Relaxed structures: Pm-3m Ca3BiN(110) on F-43m AlAs(110)

2 cells of Ca3BiN(110) on 3 of AlAs(110), with [1-10] along [1-1-2]; the film is strained by +0.6% and +0.6% in the plane and −0.2% along its normal. The learned potential PET-MAD placed the film on the substrate, for up to three pairs of terminations. DFT then relaxed up to 6 Å on each side of the interface, with the rest of the substrate held and the rest of the film rigid, and the same atoms of each slab alone.

The interface (27 Al, 27 As, 14 Bi, 42 Ca and 14 N atoms), relaxed in r2SCAN+rVV10:
124
Lattice="4.0073 5.6672 0 -8.0146 5.6672 0 0 0 56" pbc="T T F"
As -2.008 4.08 7.207
As 2 4.08 7.207
As -2.008 9.747 7.207
Al -4.011 5.238 7.887
Al -0.003 5.238 7.887
Al -4.011 10.905 7.887
Al -2.003 2.849 9.329
Al 2.004 2.848 9.329
Al -2.003 8.516 9.329
As -0.001 1.425 9.443
As -4.008 7.093 9.443
As -0.001 7.093 9.443
As -2.003 4.222 11.406
As 2.005 4.222 11.406
Al -4.006 5.652 11.445
Al 0.001 5.652 11.445
As -2.003 9.889 11.406
Al -4.006 11.32 11.445
As 0 1.417 13.428
Al -2.004 2.834 13.428
Al 2.004 2.834 13.428
As -4.007 7.084 13.428
As 0 7.084 13.428
Al -2.004 8.501 13.428
Al 0 0 15.432
As -6.011 4.25 15.432
As -2.004 4.25 15.432
As 2.004 4.25 15.432
Al -4.007 5.667 15.432
Al 0 5.667 15.432
As 0 1.417 17.436
Al -2.004 2.834 17.436
Al 2.004 2.834 17.436
As -4.007 7.084 17.436
As 0 7.084 17.436
Al -2.004 8.501 17.436
Al -4.008 5.641 19.37
Al 0.027 5.653 19.409
As -2.029 9.932 19.406
As -1.981 4.232 19.467
As 1.989 4.215 19.462
Al 3.967 5.693 19.529
As -4.061 7.189 21.275
As 0.075 7.129 21.378
Al -1.977 8.47 21.366
Al 1.884 2.834 21.517
Al -1.914 2.856 21.531
As -0.027 1.284 21.698
Al -4.133 5.221 22.569
Al 0.074 5.452 23.11
As -2.075 4.4 23.508
As -1.958 9.624 23.459
As 1.907 3.984 23.672
Al -3.995 10.958 23.787
Ca -0.622 2.716 25.411
Ca -4.579 5.184 25.683
Bi -7.64 5.6 26.638
Ca -5.524 8.4 26.723
Ca -1.494 5.611 26.865
Bi -3.532 2.59 27.016
N 0.293 3.962 27.002
N -3.699 6.762 27.007
Ca -2.552 8.363 28.419
Ca 1.428 5.495 28.457
Ca -0.609 2.683 28.7
Ca -4.505 5.544 28.804
N -1.6 1.164 30.343
N -5.664 4.049 30.314
Ca 0.366 8.234 30.325
Bi -5.615 8.309 30.294
Ca -7.653 5.428 30.38
Bi -1.604 5.459 30.369
Ca -0.629 2.599 32.043
Ca -4.637 5.432 32.043
Ca 1.374 5.432 32.043
Ca -2.633 8.266 32.043
Bi -3.635 2.599 33.765
N 0.373 4.016 33.765
Bi -7.642 5.432 33.765
Ca -1.631 5.432 33.765
N -3.635 6.849 33.765
Ca -5.638 8.266 33.765
Ca -0.629 2.599 35.486
Ca -4.637 5.432 35.486
Ca 1.374 5.432 35.486
Ca -2.633 8.266 35.486
N -1.631 1.182 37.208
Ca -3.635 2.599 37.208
N -5.638 4.016 37.208
Ca -7.642 5.432 37.208
Bi -1.631 5.432 37.208
Bi -5.638 8.266 37.208
Ca -0.629 2.599 38.929
Ca -4.637 5.432 38.929
Ca 1.374 5.432 38.929
Ca -2.633 8.266 38.929
Bi -3.635 2.599 40.651
N 0.373 4.016 40.651
Bi -7.642 5.432 40.651
Ca -1.631 5.432 40.651
N -3.635 6.849 40.651
Ca -5.638 8.266 40.651
Ca -0.629 2.599 42.372
Ca -4.637 5.432 42.372
Ca 1.374 5.432 42.372
Ca -2.633 8.266 42.372
N -1.635 1.178 44.059
Ca -3.645 2.587 44.075
N -5.642 4.012 44.059
Ca -7.652 5.42 44.075
Bi -1.601 5.481 44.058
Bi -5.609 8.314 44.058
Ca -0.581 2.671 45.647
Ca -4.588 5.504 45.647
Ca 1.438 5.522 45.969
Ca -2.569 8.356 45.969
Bi -3.586 2.675 47.498
N 0.281 3.893 47.471
Bi -7.593 5.509 47.498
Ca -1.54 5.564 47.502
N -3.726 6.727 47.471
Ca -5.547 8.397 47.502
Ca -0.719 2.481 48.833
Ca -4.726 5.315 48.833

The strained slab of Pm-3m Ca3BiN(110) alone (14 Bi, 42 Ca and 14 N atoms), relaxed in r2SCAN+rVV10:
70
Lattice="4.0073 5.6672 0 -8.0146 5.6672 0 0 0 38.4" pbc="T T F"
Ca -0.746 2.452 7.575
Ca -4.753 5.287 7.574
Bi -3.599 2.667 8.895
N 0.258 3.87 8.93
Bi -7.606 5.5 8.895
Ca -1.567 5.539 8.911
N -3.75 6.704 8.931
Ca -5.575 8.373 8.91
Ca 1.42 5.513 10.434
Ca -2.588 8.345 10.434
Ca -0.598 2.659 10.754
Ca -4.606 5.492 10.753
N -1.652 1.169 12.324
N -5.659 4.003 12.324
Bi -1.62 5.465 12.322
Ca 0.343 8.241 12.331
Bi -5.628 8.298 12.322
Ca -3.664 11.074 12.331
Ca -0.65 2.586 14.038
Ca -4.657 5.42 14.038
Ca 1.354 5.42 14.038
Ca -2.653 8.253 14.038
Bi -3.655 2.586 15.76
N 0.352 4.003 15.76
Bi -7.662 5.42 15.76
Ca -1.651 5.42 15.76
N -3.655 6.836 15.76
Ca -5.659 8.253 15.76
Ca -0.65 2.586 17.481
Ca -4.657 5.42 17.481
Ca 1.354 5.42 17.481
Ca -2.653 8.253 17.481
N -1.652 1.169 19.203
Ca -3.655 2.586 19.203
N -5.659 4.003 19.203
Ca -7.662 5.42 19.203
Bi -1.651 5.42 19.203
Bi -5.659 8.253 19.203
Ca -0.65 2.586 20.924
Ca -4.657 5.42 20.924
Ca 1.354 5.42 20.924
Ca -2.653 8.253 20.924
Bi -3.655 2.586 22.646
N 0.352 4.003 22.646
Bi -7.662 5.42 22.646
Ca -1.651 5.42 22.646
N -3.655 6.836 22.646
Ca -5.659 8.253 22.646
Ca -0.65 2.586 24.367
Ca -4.657 5.42 24.367
Ca 1.354 5.42 24.367
Ca -2.653 8.253 24.367
Bi -1.622 5.468 26.053
N 2.352 6.832 26.054
Ca 0.342 8.241 26.07
Bi -5.629 8.302 26.053
N -1.655 9.666 26.054
Ca -3.665 11.075 26.07
Ca -0.601 2.658 27.642
Ca -4.608 5.491 27.642
Ca 1.418 5.509 27.964
Ca -2.59 8.343 27.964
Bi -3.606 2.662 29.493
N 0.261 3.881 29.466
Bi -7.614 5.496 29.493
Ca -1.56 5.551 29.497
N -3.747 6.714 29.466
Ca -5.567 8.384 29.497
Ca -0.739 2.468 30.828
Ca -4.747 5.302 30.828
